Relaxed structures: Pm-3m YAg(110) on P4/mmm MnPt(110)

3 cells of YAg(110) on 4 of MnPt(110), with [001] along [001]; the film is strained by +4.4% and +1.1% in the plane and −2.1% along its normal. The learned potential PET-MAD placed the film on the substrate, for up to three pairs of terminations. DFT then relaxed up to 6 Å on each side of the interface, with the rest of the substrate held and the rest of the film rigid, and the same atoms of each slab alone.

The interface (15 Ag, 24 Mn, 24 Pt and 15 Y atoms), relaxed in r2SCAN+rVV10:
78
Lattice="3.6488 0 0 0 15.9837 0 0 0 35.84" pbc="T T F"
Pt 1.824 0 6.8
Mn 0 1.998 6.8
Pt 1.824 3.996 6.8
Mn 0 5.994 6.8
Pt 1.824 7.992 6.8
Mn 0 9.99 6.8
Pt 1.824 11.988 6.8
Mn 0 13.986 6.8
Mn 0 0 8.798
Pt 1.824 1.998 8.798
Mn 0 3.996 8.798
Pt 1.824 5.994 8.798
Mn 0 7.992 8.798
Pt 1.824 9.99 8.798
Mn 0 11.988 8.798
Pt 1.824 13.986 8.798
Pt 1.824 0 10.796
Mn 0 1.998 10.796
Pt 1.824 3.996 10.796
Mn 0 5.994 10.796
Pt 1.824 7.992 10.796
Mn 0 9.99 10.796
Pt 1.824 11.988 10.796
Mn 0 13.986 10.796
Pt 1.824 1.997 12.792
Mn 0 3.991 12.79
Pt 1.824 5.994 12.773
Mn 0 7.997 12.79
Pt 1.824 9.991 12.792
Mn 0 11.99 12.796
Pt 1.825 13.986 12.8
Mn 0 15.982 12.796
Pt 1.825 0 14.772
Mn 0 1.99 14.828
Pt 1.824 4 14.764
Mn 0 5.994 14.784
Pt 1.824 7.988 14.764
Mn 0 9.998 14.829
Pt 1.825 11.988 14.772
Mn 0 13.986 14.843
Mn 0 3.967 16.719
Mn 0 8.022 16.719
Pt 1.825 1.959 16.825
Pt 1.824 5.994 16.804
Pt 1.825 10.029 16.826
Mn 0 12.007 16.759
Pt 1.825 13.986 16.835
Mn 0 15.965 16.759
Y 3.648 5.995 18.957
Ag 0.001 13.987 19.018
Ag 0.002 2.753 19.09
Ag 0.002 9.236 19.091
Y 1.826 0.375 19.19
Y 1.826 11.615 19.191
Y 1.828 3.396 21.5
Y 1.828 8.593 21.5
Ag 0.004 0.84 21.647
Ag 0.003 11.148 21.647
Y 1.83 13.987 21.672
Ag 0.006 5.993 21.854
Y 1.829 0.667 24.109
Ag 0.005 3.331 24.109
Y 1.829 5.995 24.109
Ag 0.005 8.659 24.109
Y 1.829 11.323 24.109
Ag 0.005 13.987 24.109
Y 1.83 3.327 26.591
Y 1.83 8.655 26.591
Y 1.83 13.982 26.591
Ag 0.005 0.661 26.664
Ag 0.005 5.989 26.664
Ag 0.005 11.317 26.664
Ag 0.004 3.328 28.945
Ag 0.004 8.656 28.945
Ag 0.004 13.984 28.945
Y 1.832 0.665 29.057
Y 1.832 5.993 29.057
Y 1.832 11.321 29.057

The strained slab of Pm-3m YAg(110) alone (15 Ag and 15 Y atoms), relaxed in r2SCAN+rVV10:
30
Lattice="3.6488 0 0 0 15.9837 0 0 0 23.04" pbc="T T F"
Y 1.835 0.665 6.523
Y 1.835 5.993 6.523
Y 1.835 11.321 6.523
Ag 0.009 3.329 6.677
Ag 0.009 8.656 6.677
Ag 0.009 13.984 6.677
Ag 0.01 0.663 8.959
Y 1.833 3.328 9.023
Ag 0.01 5.991 8.959
Y 1.833 8.656 9.023
Ag 0.01 11.319 8.959
Y 1.833 13.984 9.023
Y 1.834 0.666 11.517
Ag 0.01 3.33 11.517
Y 1.834 5.994 11.517
Ag 0.01 8.658 11.517
Y 1.834 11.322 11.517
Ag 0.01 13.986 11.517
Y 1.835 3.325 13.999
Y 1.835 8.653 13.999
Y 1.835 13.981 13.999
Ag 0.01 0.659 14.071
Ag 0.01 5.987 14.071
Ag 0.01 11.315 14.071
Ag 0.009 3.326 16.353
Ag 0.009 8.654 16.353
Ag 0.009 13.982 16.353
Y 1.837 0.664 16.465
Y 1.837 5.992 16.465
Y 1.837 11.32 16.465
